Relaxed surfaces of BiILa4O4 (Cmmm)

Miller indices refer to the conventional cell with roughly a = 13.7 Å, b = 5.8 Å, c = 5.8 Å. A slab's termination, or an adsorbate's site, needn't be the most stable one. Unless it was free, the lattice is the bulk crystal's, which may come from another functional.

A (311) slab (4 Bi, 4 I, 16 La and 16 O atoms), relaxed in r2SCAN:
40
Lattice="8.3406 0 0 -2.0935 9.1278 0 0 0 26.3016" pbc="T T F"
O -0.008 2.91 7.874
O 4.19 2.847 7.998
I -0.043 7.104 8.155
La 4.224 0.597 8.63
La 2.087 3.712 8.588
La 6.259 3.761 8.59
La -0.041 0.662 8.653
Bi 4.142 6.738 8.713
O 2.098 1.467 9.337
O 6.252 1.542 9.395
O 0.022 0.137 10.928
O 4.166 0.17 10.91
Bi 0.029 4.03 11.484
La 6.252 6.941 11.54
La 2.105 6.979 11.612
La 2.09 0.993 11.716
La 6.268 0.953 11.73
I 4.188 3.892 11.7
O 4.199 7.829 12.447
O -0.014 7.854 12.359
O 2.119 6.348 13.943
O 6.247 6.372 13.854
I 0.01 1.181 14.602
La 2.108 4.081 14.585
La 6.271 4.12 14.572
La 0 7.223 14.69
Bi 4.17 1.043 14.818
La 4.194 7.261 14.761
O 0.032 4.904 15.392
O 4.177 4.936 15.374
O 6.287 3.531 16.907
O 2.101 3.607 16.965
La 4.239 4.411 17.648
Bi 6.303 7.463 17.588
La 6.28 1.313 17.712
La 2.111 1.362 17.714
La -0.026 4.476 17.671
I 2.148 7.097 18.147
O 0.008 2.227 18.304
O 4.207 2.164 18.428

A (100) slab (4 Bi, 4 I, 16 La and 16 O atoms), relaxed in r2SCAN:
40
Lattice="5.8937 0 0 0 11.8032 0 0 0 28.9346" pbc="T T F"
I 2.947 8.48 7.905
Bi 0 0.116 8.157
La 0 9.047 9.897
La 0 2.766 10.001
La 2.947 11.778 9.972
La 2.947 6.009 10.068
O 1.463 4.444 10.976
O 4.43 4.444 10.976
O 1.437 7.394 11.096
O 4.457 7.394 11.096
O 1.484 10.266 11.243
O 4.409 10.266 11.243
O 1.502 1.553 11.263
O 4.392 1.553 11.263
La 2.947 3.013 12.338
La 0 5.904 12.257
La 0 11.797 12.308
La 2.947 8.851 12.37
I 0 2.965 14.436
Bi 2.947 5.906 14.39
Bi 2.947 0.005 14.545
I 0 8.867 14.498
La 2.947 2.949 16.564
La 0 5.895 16.626
La 2.947 8.915 16.597
La 0 0.003 16.678
O 1.484 4.365 17.692
O 4.409 4.365 17.692
O 1.502 7.455 17.672
O 4.392 7.455 17.672
O 1.437 1.493 17.838
O 4.457 1.493 17.838
O 1.463 10.346 17.959
O 4.43 10.346 17.959
La 2.947 0.107 18.867
La 0 8.667 18.934
La 0 3.145 19.037
La 2.947 5.877 18.963
Bi 0 6.018 20.777
I 2.947 2.578 21.029

A (201) slab (6 Bi, 6 I, 24 La and 24 O atoms), relaxed in r2SCAN:
60
Lattice="9.3648 0 0 3.7092 11.1886 0 0 0 28.8798" pbc="T T F"
I 6.354 0.984 7.79
La 2.541 5.386 8.836
La 4.294 10.972 8.814
O 4.628 6.084 8.984
O 5.556 9.176 8.987
O 2.607 0.544 9.102
O 3.7 3.565 9.104
La 5.953 4.156 9.288
La 7.785 9.917 9.272
Bi 9.329 3.24 9.948
Bi 11.124 8.61 9.928
La 3.248 2.034 10.746
La 5.167 7.593 10.655
O 4.588 0.02 11.112
O 5.539 2.826 11.133
O 6.491 5.599 11.085
O 7.409 8.419 11.057
La 6.796 0.852 11.463
La 8.675 6.433 11.514
I 4.497 10.914 12.204
I 2.741 5.312 12.275
La 6.125 4.187 13
La 7.971 9.764 12.988
O 10.195 10.582 13.334
O 7.424 2.197 13.354
O 8.345 4.995 13.397
O 9.27 7.798 13.376
La 11.507 8.592 13.614
La 9.65 3.022 13.659
Bi 3.647 1.895 14.44
Bi 5.502 7.49 14.44
La 7.01 0.769 15.221
La 8.862 6.387 15.266
O 9.236 1.594 15.526
O 10.173 4.398 15.545
O 11.099 7.181 15.503
O 12.023 9.985 15.483
La 3.033 5.215 15.892
La 4.878 10.793 15.879
I 8.263 9.667 16.604
I 6.506 4.065 16.676
La 9.863 2.939 17.417
La 11.693 8.546 17.366
O 1.755 0.965 17.747
O 2.706 3.771 17.768
O 3.594 6.56 17.823
O 4.513 9.381 17.795
La 4.047 1.757 18.134
La 5.836 7.387 18.225
Bi 7.33 0.551 18.932
Bi 9.244 6.369 18.952
La 3.219 5.063 19.608
La 5.051 10.824 19.592
O 3.595 0.226 19.776
O 4.687 3.247 19.778
O 5.447 5.804 19.893
O 6.376 8.896 19.896
La 8.463 9.593 20.044
La 6.709 4.008 20.066
I 0.941 2.807 21.09
